Relaxed surfaces of Mn2SiS4 (Pnma)

Miller indices refer to the conventional cell with roughly a = 12.4 Å, b = 7.2 Å, c = 5.8 Å. A slab's termination, or an adsorbate's site, needn't be the most stable one. Unless it was free, the lattice is the bulk crystal's, which may come from another functional.

A (201) slab (24 Mn, 48 S and 12 Si atoms), relaxed in PBEsol:
84
Lattice="7.1609 0 0 0 16.9441 0 0 0 27.6801" pbc="T T F"
S 5.379 14.443 7.11
S 2.096 1.847 7.411
S 5.35 10.933 7.921
S 5.45 1.989 7.992
Mn 0.325 3.102 8.034
Mn 5.422 16.535 8.203
Si 5.366 12.971 8.572
Si 1.894 0.731 9.144
S 3.457 8.026 9.158
S 7.108 7.986 9.216
S 0.276 16.246 9.323
S 3.46 16.232 9.406
Mn 3.721 10.381 9.696
Mn 6.944 10.373 9.703
Si 5.279 3.137 9.831
S 6.992 4.513 9.8
S 3.727 4.58 9.779
Mn 5.224 6.552 9.899
Mn 1.793 14.379 9.898
S 3.664 12.907 9.966
S 7.054 12.912 9.973
Si 1.719 8.028 10.411
S 1.788 1.731 11.072
S 1.748 10.065 11.174
Mn 1.857 4.17 11.329
S 5.347 1.824 11.51
S 5.331 10.407 11.526
Mn 7.147 0.106 11.696
Mn 3.573 0.105 11.759
Mn 5.355 12.928 11.914
S 1.753 6.593 11.995
S 1.783 15.282 12.115
S 5.371 15.316 12.129
S 5.322 6.876 12.216
Si 5.338 8.89 12.993
S 0.068 3.982 13.386
S 3.464 3.996 13.405
S 0.111 12.423 13.462
S 3.455 12.414 13.491
Mn 1.767 10.452 13.62
Si 1.789 13.759 13.568
Mn 7.12 6.454 13.824
Mn 3.54 6.491 13.856
Mn 5.347 2.493 14.06
Si 5.369 16.131 14.112
S 3.691 0.522 14.218
S 7.036 0.531 14.189
S 7.044 8.949 14.275
S 3.649 8.963 14.294
Si 1.757 4.055 14.687
S 1.742 6.069 15.464
S 1.79 14.574 15.551
S 5.364 14.607 15.565
S 5.334 6.352 15.685
Mn 1.775 0.017 15.766
Mn 7.154 12.84 15.921
Mn 3.567 12.839 15.984
S 1.751 2.538 16.154
S 1.766 11.121 16.17
Mn 5.438 8.775 16.351
S 5.328 2.88 16.506
S 5.368 11.214 16.608
Si 5.3 4.917 17.269
S 0.084 0.038 17.714
S 3.474 0.033 17.707
Mn 1.644 6.393 17.781
Si 1.699 9.808 17.849
Mn 5.373 15.51 17.782
S 0.146 8.365 17.901
S 3.412 8.433 17.88
Mn 0.14 2.564 17.985
Mn 3.363 2.572 17.978
S 7.041 13.657 18.274
S 3.856 13.644 18.357
S 7.037 4.919 18.522
S 3.528 4.959 18.464
Si 5.475 12.214 18.536
Si 1.785 16.918 19.108
Mn 1.842 13.355 19.477
Mn 3.906 9.843 19.646
S 1.87 10.956 19.689
S 1.769 2.012 19.759
S 5.677 11.098 20.269
S 1.798 15.446 20.57

A (121) slab (32 Mn, 64 S and 16 Si atoms), relaxed in PBEsol:
112
Lattice="13.6675 0 0 4.9578 12.6839 0 0 0 26.4272" pbc="T T F"
S 7.204 4.123 7.297
S 1.02 0.746 7.532
S 16.242 12.311 7.586
S 7.59 0.656 7.684
S 17.003 8.789 8.065
S 10.351 9.289 8.093
S 13.718 9.85 8.371
Mn 11.896 11.214 8.525
Si 6.985 2.507 8.592
S 6.895 10.06 8.638
Si 12.964 0.392 8.659
Mn 8.883 4.933 8.749
Mn 9.722 1.044 8.768
Si 16.377 6.957 8.774
Mn 2.726 1.497 8.905
S 4.335 5.705 8.929
Mn 5.497 8.027 8.929
Mn 12.322 8.065 8.881
S 11.206 5.627 9.085
S 14.384 6.427 9.077
S 7.759 6.95 9.153
Si 8.597 8.966 9.253
Mn 15.714 10.526 9.302
S 12.062 2.173 9.562
S 5.04 2.304 9.575
Mn 13.293 4.165 9.769
S 8.614 2.932 10.016
S 1.856 3.344 10.174
S 17.966 11.669 10.336
S 11.21 11.582 10.712
S 2.721 0.075 10.833
S 14.696 12.395 10.776
Mn 4.141 4.334 11.001
Mn 6.422 10.702 11.021
Si 11.297 6.114 11.185
S 12.048 8.126 11.272
S 5.364 8.404 11.32
S 8.669 9.311 11.397
S 15.588 9.219 11.544
Mn 11.881 0.762 11.609
Mn 4.987 0.852 11.648
Mn 7.503 7.124 11.647
Mn 14.288 7.115 11.723
Si 2.013 1.886 11.769
Si 12.885 12.285 11.862
S 6.31 4.874 11.994
S 12.957 4.986 11.984
S 9.497 5.754 12.22
S 2.814 6.035 12.246
Si 3.535 8.062 12.334
Mn 8.42 3.419 12.398
Mn 10.779 9.845 12.45
S 7.136 1.406 12.728
S 13.886 1.61 12.825
S 3.689 2.609 12.878
S 10.634 2.542 12.958
S 6.226 10.808 13.549
S 12.949 10.875 13.469
S 9.697 11.807 13.603
S 16.447 12.011 13.7
Mn 12.804 3.572 13.977
Mn 15.163 9.998 14.029
Si 6.381 5.355 14.093
S 7.101 7.382 14.181
S 14.086 7.663 14.207
S 10.626 8.431 14.444
S 3.606 8.543 14.433
Si 10.698 1.133 14.565
Mn 9.295 6.302 14.704
Si 7.902 11.531 14.658
Mn 16.08 6.293 14.78
Mn 4.929 12.565 14.779
Mn 11.702 12.655 14.818
S 7.995 4.198 14.884
S 14.914 4.106 15.031
S 4.552 5.013 15.107
S 11.535 5.291 15.156
Si 12.286 7.304 15.242
Mn 3.494 2.716 15.407
Mn 5.774 9.083 15.426
S 2.236 0.658 15.594
S 8.887 1.022 15.652
S 12.373 1.835 15.715
S 5.617 1.749 16.091
S 8.06 10.073 16.253
S 14.969 10.485 16.411
Mn 10.29 9.253 16.659
S 4.876 11.114 16.852
S 11.521 11.244 16.866
Mn 7.869 2.891 17.125
Si 14.986 4.451 17.174
S 15.824 6.468 17.274
S 12.377 7.79 17.342
S 9.199 6.99 17.351
Mn 4.418 5.39 17.498
Mn 11.261 5.352 17.546
S 5.581 7.712 17.499
Mn 7.189 11.92 17.523
Si 7.206 6.46 17.654
Mn 14.7 8.485 17.678
Mn 13.861 12.373 17.66
Si 5.661 0.341 17.768
S 3.02 3.357 17.789
Si 16.598 10.91 17.835
Mn 11.687 2.203 17.903
S 9.865 3.567 18.056
S 13.232 4.128 18.334
S 6.58 4.628 18.362
S 11.035 0.077 18.744
S 7.341 1.106 18.842
S 8.896 12.671 18.896
S 16.379 9.295 19.13

A (321) slab (40 Mn, 80 S and 20 Si atoms), relaxed in PBEsol:
140
Lattice="13.6675 0 0 1.2059 15.339 0 0 0 27.6072" pbc="T T F"
S 11.398 2.091 7.18
S 1.114 3.299 7.445
S 7.738 3.367 7.581
S 6.9 6.673 8.287
S 9.321 9.195 8.302
Si 13.084 2.578 8.414
S 2.822 8.991 8.366
Mn 11.185 0.178 8.637
Si 7.789 10.531 8.638
Mn 9.797 3.357 8.706
Mn 4.956 7.836 8.706
S 8.371 12.491 8.675
S 1.577 12.779 8.706
S 12.68 10.271 8.846
S 5.786 10.082 8.862
Mn 2.803 3.514 9.03
Si 6.984 4.646 9.022
Mn 10.494 11.339 9.127
Mn 3.575 11.47 9.094
S 4.777 13.456 9.316
S 6.315 0.458 9.54
S 11.85 13.429 9.538
S 13.283 0.743 9.604
Si 13.516 12.044 9.667
S 12.102 3.964 9.812
Mn 8.815 7.267 9.778
S 5.065 4.091 9.932
Mn 2.822 14.622 9.868
S 9.722 1.391 10.123
S 2.759 1.446 10.256
S 8.616 4.896 10.465
Si 2.655 8.701 10.451
Mn 6.782 13.601 10.459
S 11.209 7.293 10.73
Mn 13.33 5.727 10.833
Si 7.876 0.666 10.933
S 1.89 4.763 10.88
S 4.327 7.428 10.97
Mn 5.057 1.858 11.155
S 0.802 7.985 11.213
Mn 12.467 9.492 11.199
S 3.258 10.596 11.324
Mn 11.864 1.973 11.351
S 7.704 8.441 11.484
Mn 5.497 9.63 11.545
S 10.328 10.9 11.498
Si 2.058 2.802 11.785
S 13.573 11.684 11.815
S 9.241 14.14 11.954
Mn 4.1 5.319 12.142
S 6.822 11.622 12.075
S 2.503 14.022 12.121
Mn 11.437 13.118 12.156
Si 8.472 10.296 12.31
S 7.174 2.089 12.411
S 5.954 14.924 12.47
S 0.244 2.264 12.718
S 12.679 15.12 12.656
Mn 8.442 4.086 12.792
Si 11.308 7.011 12.857
Mn 2.026 11.746 13.03
S 3.726 3.029 13.09
S 10.618 3.018 13.239
S 6.306 5.468 13.19
S 12.948 5.632 13.204
Si 4.207 14.261 13.434
S 9.501 6.261 13.654
S 12.06 8.856 13.656
Mn 0 0 13.804
Mn 6.834 0 13.804
Mn 0.603 7.67 13.804
Mn 7.437 7.67 13.804
S 2.813 6.483 13.951
S 5.372 9.078 13.953
Si 10.666 1.078 14.174
S 1.926 9.707 14.404
S 8.567 9.872 14.418
S 4.256 12.321 14.368
S 11.147 12.31 14.517
Mn 12.847 3.593 14.578
Si 3.565 8.328 14.75
Mn 6.431 11.253 14.815
S 14.629 13.075 14.889
S 2.194 0.219 14.951
S 8.919 0.415 15.137
S 7.699 13.25 15.196
Si 6.401 5.043 15.297
S 12.37 1.317 15.486
Mn 3.436 2.221 15.452
S 8.051 3.717 15.532
Mn 10.773 10.02 15.466
S 5.633 1.199 15.654
S 1.301 3.655 15.792
Si 12.815 12.537 15.822
S 4.545 4.439 16.109
Mn 9.376 5.709 16.062
S 7.169 6.898 16.124
S 11.615 4.743 16.283
Mn 3.009 13.366 16.257
Mn 2.406 5.847 16.408
S 14.071 7.354 16.394
Mn 9.817 13.481 16.453
S 10.547 7.911 16.637
S 12.983 10.576 16.727
Si 6.997 14.673 16.674
Mn 1.543 9.612 16.774
S 3.664 8.046 16.877
Mn 8.091 1.738 17.148
S 6.258 10.443 17.142
Si 12.218 6.638 17.156
S 12.115 13.893 17.351
S 5.152 13.948 17.484
Mn 12.051 0.717 17.739
S 9.809 11.248 17.675
Mn 6.059 8.072 17.829
S 2.772 11.376 17.795
Si 1.358 3.295 17.94
S 1.591 14.596 18.003
S 3.023 1.91 18.069
S 8.559 14.881 18.067
S 10.096 1.883 18.291
Mn 11.298 3.869 18.513
Mn 4.379 4.001 18.481
Si 7.889 10.693 18.585
Mn 12.07 11.825 18.577
S 9.087 5.257 18.745
S 2.193 5.068 18.762
S 13.297 2.56 18.901
S 6.503 2.848 18.932
Mn 9.918 7.503 18.901
Mn 5.076 11.982 18.901
Si 7.084 4.808 18.969
Mn 3.689 15.161 18.97
S 12.051 6.348 19.241
Si 1.789 12.761 19.193
S 5.552 6.144 19.305
S 7.974 8.666 19.321
S 7.136 11.972 20.026
S 13.759 12.04 20.162
S 3.475 13.248 20.427

A (100) slab (8 Mn, 16 S and 4 Si atoms), relaxed in PBEsol:
28
Lattice="5.8207 0 0 0 7.1609 0 0 0 26.0587" pbc="T T F"
S 4.359 0.141 7.819
S 4.359 3.439 7.819
S 1.346 1.79 8.681
Si 3.427 1.79 8.839
Mn 3.733 5.371 8.823
S 1.449 5.371 9.118
Mn 5.803 0.074 9.766
Mn 5.803 3.507 9.766
S 4.295 1.79 10.82
Si 2.211 5.371 11.147
S 4.354 5.371 11.092
S 1.315 3.654 12.03
S 1.315 7.087 12.03
Mn 2.811 1.79 12.717
Mn 5.721 5.371 13.341
S 4.224 0.074 14.026
S 4.224 3.507 14.026
Si 5.119 1.79 14.91
S 1.441 1.79 14.964
S 1.384 5.371 15.237
Mn 2.891 3.654 16.291
Mn 2.891 7.087 16.291
S 4.357 1.79 16.939
Mn 0.821 1.79 17.233
Si 0.514 5.371 17.217
S 4.253 5.371 17.377
S 1.446 3.722 18.237
S 1.446 7.019 18.237

A (021) slab (32 Mn, 64 S and 16 Si atoms), relaxed in PBEsol:
112
Lattice="12.3118 0 0 0 13.6675 0 0 0 26.5974" pbc="T T F"
S 7.177 13.347 6.95
S 7.246 6.84 7.12
S 8.253 3.066 7.288
S 2.301 2.717 7.385
Mn 6.504 4.557 8.077
Si 5.52 7.411 8.105
Mn 6.097 11.703 8.123
Si 7.287 1.382 8.163
S 4.33 5.786 8.514
Mn 9.177 7.417 8.46
S 11.126 8.846 8.46
S 4.984 9.398 8.489
Mn 3.419 1.113 8.645
S 11.415 2.142 8.593
S 5.378 2.325 8.642
S 10.387 5.514 8.585
S 10.142 12.284 8.819
S 3.952 12.46 8.904
Si 1.062 2.832 9.052
Mn 9.602 3.502 9.382
Mn 12.094 6.788 9.502
Mn 11.967 0.079 9.594
Si 11.119 10.607 9.654
Mn 2.803 10.14 9.812
S 0.804 11.416 10.006
S 8.213 1.258 10.132
S 1.158 4.74 10.093
S 1.995 7.946 10.237
S 7.378 4.583 10.319
S 6.988 11.586 10.331
S 1.798 1.218 10.356
S 8.154 8.066 10.449
Si 5.009 12.326 10.799
Mn 6.198 2.433 10.944
Mn 3.318 5.795 10.915
Mn 8.976 12.799 11.011
Mn 6.141 9.371 11.082
Si 7.202 6.373 11.403
S 5.229 7.162 11.74
S 10.251 10.54 11.65
S 4.082 3.635 11.795
S 10.249 3.619 11.847
S 11.387 7.142 11.793
S 4.11 10.614 11.762
S 11.109 0.147 11.853
S 5.014 0.431 11.904
Si 1.066 7.851 12.189
Mn 0.05 4.869 12.367
Mn 0.004 11.689 12.408
Mn 2.792 1.497 12.546
Mn 9.48 8.43 12.532
Si 11.197 2.007 12.876
S 2.061 6.224 13.14
S 0.868 2.736 13.305
S 7.024 2.822 13.288
S 8.186 6.309 13.297
S 7.299 9.561 13.309
S 1.143 9.664 13.283
S 2.03 12.917 13.296
S 8.218 13.001 13.453
Si 5.041 3.551 13.717
Mn 8.948 4.06 14.048
Mn 3.324 10.795 14.06
Mn 6.206 0.688 14.227
Mn 6.159 7.536 14.184
Si 7.222 11.373 14.404
S 4.093 1.938 14.746
S 11.17 5.126 14.69
S 4.953 5.41 14.74
S 10.238 1.922 14.798
S 10.265 8.611 14.83
S 5.232 12.083 14.8
S 4.094 8.684 14.942
S 11.385 12.063 14.852
Si 1.046 12.853 15.19
Mn 12.296 9.855 15.509
Mn 0.042 3.124 15.65
Mn 2.819 6.426 15.581
Mn 9.474 13.43 15.677
Si 11.164 6.899 15.793
S 1.998 11.16 16.143
S 7.954 4.34 16.238
S 1.221 0.974 16.276
S 0.831 7.639 16.261
S 8.151 11.278 16.355
S 7.314 0.816 16.5
S 2.056 4.299 16.462
S 6.959 7.808 16.587
Mn 8.958 9.083 16.779
Si 4.962 8.617 16.938
Mn 5.811 5.478 16.999
Mn 5.938 12.437 17.09
Mn 3.445 2.056 17.212
Si 7.218 2.726 17.542
S 10.107 6.767 17.689
S 3.985 6.941 17.773
Mn 9.573 4.445 17.949
S 4.231 0.044 18.008
S 11.533 3.233 17.952
S 5.258 3.415 18.001
S 11.142 9.829 18.101
S 4.97 10.379 18.133
Mn 3.021 11.807 18.132
S 10.486 13.438 18.081
Si 1.131 4.175 18.43
Mn 0.346 1.003 18.518
Mn 12.252 7.522 18.469
Si 11.679 11.815 18.486
S 8.456 2.841 19.208
S 2.097 2.492 19.306
S 1.092 12.386 19.473
S 1.02 5.878 19.643

A (221) slab (32 Mn, 64 S and 16 Si atoms), relaxed in PBEsol with the first 39 atoms held:
112
Lattice="13.6675 0 0 -3.7519 13.7399 0 0 0 26.1001" pbc="T T F"
S 2.733 0.89 10.932
S 1.905 4.183 10.932
S 7.785 7.786 10.88
S 6.854 11.05 10.937
Si 8.515 9.755 11.355
Si 7.912 0.247 11.749
Mn 2.094 11.406 11.889
Mn 4.958 1.354 11.98
Mn 11.792 1.354 11.98
Mn 4.07 5.041 12.071
Si 2.004 2.461 12.211
Si 11.316 6.692 12.605
S 7.182 1.817 13.028
S -0.69 5.397 13.024
S 4.259 12.265 13.029
S -1.621 8.662 13.08
S 5.356 8.934 13.117
S 0.205 2.011 13.223
Mn 8.425 3.887 13.201
S 6.26 5.313 13.194
S -2.459 12.181 13.198
Mn 0.603 7.547 13.347
Mn 7.437 7.547 13.347
S 3.664 2.913 13.495
S 8.613 9.78 13.499
Mn 6.449 11.207 13.493
S 1.001 13.083 13.47
S 9.518 6.16 13.577
S 2.827 6.432 13.613
S 10.615 2.829 13.664
S 1.896 9.696 13.669
S 7.691 13.276 13.665
Si 3.557 8.401 14.088
Si -0.798 12.633 14.482
Mn 10.803 10.052 14.622
Mn 0 0 14.713
Mn 6.834 0 14.713
Mn -0.888 3.688 14.804
Si 10.713 1.107 14.944
S 8.502 11.294 7.381
S 1.684 11.777 7.523
S 9.443 7.961 7.641
S 11.286 1.137 7.698
S 2.865 7.919 7.716
Si 7.94 9.349 7.727
S 0.989 2.233 7.875
S 5.042 12.266 7.926
S 7.604 2.092 7.998
S 6.899 5.467 8.038
S 5.916 8.979 8.02
S -0.859 9.293 8.008
Mn 3.625 10.399 8.034
Mn 10.68 10.492 8.064
Mn 4.994 6.782 8.202
S -1.692 12.567 8.274
Mn 3.197 13.553 8.319
Si -0.089 11.209 8.586
Si 12.949 1.642 8.936
Mn 7.053 12.751 8.968
Mn 9.755 2.375 9.139
Si 6.891 3.684 9.229
Mn 2.753 2.632 9.312
Mn 8.873 6.346 9.389
Si 2.675 7.983 9.825
S 12.054 3.188 10.2
S 5.019 3.292 10.217
S 9.244 13.661 10.283
S 11.203 6.643 10.449
Mn -1.161 8.878 10.437
S 3.318 9.967 10.395
S 8.574 4.142 10.543
S 4.353 6.777 10.493
S 10.363 10.265 10.473
S 2.467 13.502 10.533
Mn 5.57 8.992 10.649
Mn -0.354 5.123 10.676
S 0.833 7.401 10.726
Mn -2.264 12.561 10.716
S 9.732 0.6 10.762
S -0.014 11.079 10.769
Si 6.245 5.281 15.366
S 2.201 0.503 15.727
S -0.648 10.882 15.738
Mn 3.216 2.717 15.778
S 7.964 4.06 15.847
S 7.163 7.182 15.837
S 8.86 0.709 15.903
S 1.219 3.958 15.94
Mn 2.444 5.902 15.924
S 6.18 11.162 15.862
Mn 9.423 6.168 15.98
Mn 1.606 10.001 16.011
S 0.525 7.603 16.124
S 12.326 1.598 16.192
S 3.669 8.432 16.245
S 5.3 1.409 16.25
Si -1.473 7.042 16.305
S 9.749 11.743 16.429
S 4.531 4.779 16.483
S 11.57 5.09 16.509
S 10.596 8.333 16.46
S 2.769 11.964 16.609
Mn 5.967 8.993 16.728
Mn 7.36 2.171 17.133
Mn -1.691 12.426 17.297
Si 7.783 11.323 17.388
Mn 5.003 12.739 17.618
Si 1.739 13.543 17.739
S 7.706 9.392 18.212
S 7.089 12.839 18.638
S 0.035 12.976 18.792
S 7.155 0.535 18.887

A (011) slab (24 Mn, 48 S and 12 Si atoms), relaxed in PBEsol with the first 34 atoms held:
84
Lattice="9.2282 0 0 0 12.3118 0 0 0 28.006" pbc="T T F"
Mn 6.45 0 11.745
Mn 1.836 6.156 11.745
S 8.828 7.297 11.657
S 4.214 11.171 11.657
S 8.685 1.141 11.833
S 4.071 5.015 11.833
Mn 3.262 2.811 12.828
Mn 7.876 3.345 12.828
S 5.622 2.069 12.94
S 1.007 4.087 12.94
S 5.615 8.225 12.948
S 1.001 10.243 12.948
Si 7.496 7.251 13.296
Si 2.882 11.217 13.296
Mn 0 0 14.003
S 2.342 0.881 13.96
S 6.956 5.275 13.96
Mn 4.614 6.156 14.003
S 2.272 7.037 14.046
S 6.886 11.431 14.046
Si 6.346 1.095 14.71
Si 1.732 5.061 14.71
S 8.227 2.069 15.058
S 3.613 4.087 15.058
S 8.221 8.225 15.066
S 3.607 10.243 15.066
Mn 1.352 8.967 15.178
Mn 5.966 9.5 15.178
S 5.157 7.297 16.174
S 0.543 11.171 16.174
Mn 2.778 0 16.261
S 5.014 1.141 16.349
S 0.4 5.015 16.349
Mn 7.392 6.156 16.261
S 7.367 11.036 6.846
S 3.02 7.082 7.059
Mn 8.984 12.289 7.766
Mn 3.11 5.031 8.025
S 9.222 2.184 8.412
S 9.186 8.331 8.4
S 4.989 3.842 8.501
S 4.43 10.211 8.468
Si 1.788 7.336 8.72
Si 6.338 11.065 8.661
Mn 7.007 2.654 8.996
S 5.826 0.751 9.406
S 1.263 5.318 9.419
S 5.851 7.028 9.415
S 1.196 11.494 9.438
Mn 8.151 6.452 9.543
Mn 3.55 12.211 9.633
Si 0.813 1.198 10.193
Si 5.444 5.104 10.187
S 2.721 2.014 10.52
S 2.593 8.222 10.537
S 7.223 10.255 10.48
Mn 4.956 8.934 10.612
Mn 0.348 9.496 10.629
S 7.403 4.292 10.653
Mn 8.886 2.778 17.394
Mn 4.266 3.34 17.377
S 6.44 10.448 17.353
S 2.021 2.066 17.469
S 6.619 4.099 17.527
S 1.894 8.17 17.486
Si 3.802 7.354 17.813
Si 8.398 11.26 17.819
Mn 1.064 6.055 18.373
Mn 5.691 0.296 18.463
S 7.992 0.872 18.591
S 3.418 5.338 18.569
S 8.016 6.907 18.6
S 3.351 11.473 18.587
Mn 6.836 8.81 19.01
Si 2.827 1.18 19.286
Si 7.504 4.909 19.346
S 0.184 4.055 19.538
S 8.854 9.998 19.505
S 4.657 2.175 19.606
S 4.621 8.34 19.594
Mn 1.505 11.186 19.983
Mn 4.858 6.132 20.241
S 1.594 0.926 20.947
S 6.475 4.88 21.16

A (031) slab (40 Mn, 80 S and 20 Si atoms), relaxed in PBEsol:
140
Lattice="12.3118 0 0 0 18.8733 0 0 0 26.2248" pbc="T T F"
S 9.979 0.886 7.143
S 8.63 10.33 7.3
S 3.822 1.119 7.35
S 7.164 7.137 7.423
S 2.365 10.523 7.368
S 11.315 16.504 7.36
Mn 11.658 2.298 7.809
Si 7.319 9.046 8.29
Si 11.153 18.361 8.27
S 0.749 0.589 8.496
S 5.47 10.149 8.468
S 7.015 0.766 8.573
S 11.459 10.301 8.583
Mn 5.996 5.753 8.807
Mn 0.19 15.137 8.797
Mn 2.814 18.471 8.796
Mn 3.489 9.119 8.876
Si 5.059 1.529 8.972
Si 1.133 10.965 8.971
S 10.237 6.767 9.315
Mn 9.346 11.103 9.392
S 8.268 16.134 9.36
S 2.23 16.264 9.422
Mn 9.028 1.594 9.507
S 3.947 6.835 9.466
S 7.4 12.707 9.565
S 5.003 3.609 9.65
S 1.211 13.054 9.656
S 11.013 3.305 9.754
Mn 12.01 8.38 9.884
Mn 6.473 17.703 9.91
S 10.369 18.658 10.3
S 8.077 9.302 10.362
S 4.365 0.105 10.495
Si 11.214 5.337 10.498
S 1.82 9.553 10.508
Si 7.31 14.594 10.469
Mn 6.12 10.841 10.648
Mn 2.892 4.733 10.682
S 0.897 6.09 10.725
Mn 3.318 14.146 10.669
S 5.326 15.466 10.722
Mn 12.286 1.313 10.78
S 11.509 15.54 10.934
S 6.994 6.122 10.961
Si 5.04 6.984 11.335
Si 1.152 16.388 11.313
Mn 8.995 7.401 11.408
Mn 9.475 16.733 11.434
S 2.062 2.618 11.462
S 10.243 12.027 11.515
S 4.076 12.051 11.499
S 8.212 2.603 11.569
Mn 6.129 4.001 11.927
Mn 0.046 13.391 11.93
S 11.121 8.666 12.107
S 5.024 8.941 12.088
S 7.365 18.094 12.122
S 1.16 18.351 12.067
S 8.199 14.842 12.449
S 10.294 5.438 12.45
Mn 3.369 0.616 12.635
S 4.156 5.47 12.583
Mn 2.799 10.084 12.646
S 2.035 14.894 12.556
Si 11.231 10.651 12.83
Si 7.233 1.195 12.865
S 11.428 2.02 13.046
S 7.026 11.467 13.012
Mn 0.014 6.776 13.128
Mn 6.169 16.145 13.096
S 5.272 2.028 13.177
S 0.87 11.455 13.212
Si 1.077 2.854 13.358
Si 5.075 12.271 13.393
Mn 9.525 3.432 13.588
Mn 8.954 12.838 13.579
S 10.312 17.451 13.641
S 8.191 8.028 13.668
S 2.043 8.08 13.774
S 4.138 17.483 13.773
S 1.209 4.828 14.102
S 11.18 13.981 14.135
S 4.965 14.256 14.116
S 7.316 4.571 14.156
Mn 12.284 0.048 14.296
Mn 6.201 9.531 14.294
S 2.056 1.446 14.654
S 4.087 10.894 14.708
S 10.232 10.871 14.724
S 8.218 1.43 14.761
Mn 3.319 6.189 14.79
Mn 2.839 15.521 14.816
Si 7.308 6.534 14.911
Si 11.196 15.938 14.888
S 5.353 7.382 15.289
S 0.838 16.8 15.262
Mn 6.13 2.735 15.443
S 11.482 7.455 15.502
S 7.053 16.832 15.499
Mn 9.048 18.188 15.542
Mn 9.473 8.776 15.555
Mn 12.276 12.082 15.576
S 10.521 3.943 15.728
S 7.977 13.369 15.716
Si 5.058 17.584 15.726
Si 1.153 8.328 15.755
S 4.213 4.263 15.923
S 1.921 13.62 15.863
Mn 0.316 5.218 16.313
Mn 5.854 14.542 16.34
S 4.857 0.743 16.47
S 11.158 0.44 16.573
S 7.366 9.868 16.567
Mn 2.87 2.456 16.716
S 1.243 10.214 16.659
S 8.385 6.658 16.802
Mn 3.189 11.819 16.834
S 10.103 16.087 16.758
S 2.112 6.788 16.863
S 4.081 16.155 16.908
Si 11.214 2.519 17.252
Si 7.289 11.957 17.253
Mn 9.645 13.803 17.347
Mn 8.97 4.451 17.428
Mn 6.346 7.785 17.427
Mn 12.152 17.169 17.416
S 5.303 12.622 17.641
S 0.858 3.283 17.652
S 6.905 3.46 17.727
S 11.627 12.773 17.757
Si 1.164 13.876 17.935
Si 4.998 4.561 17.954
Mn 5.502 1.751 18.415
S 1.008 15.786 18.801
S 9.977 2.93 18.874
S 5.158 6.417 18.864
S 8.522 12.398 18.855
S 2.473 12.593 18.927
S 3.823 3.162 19.08
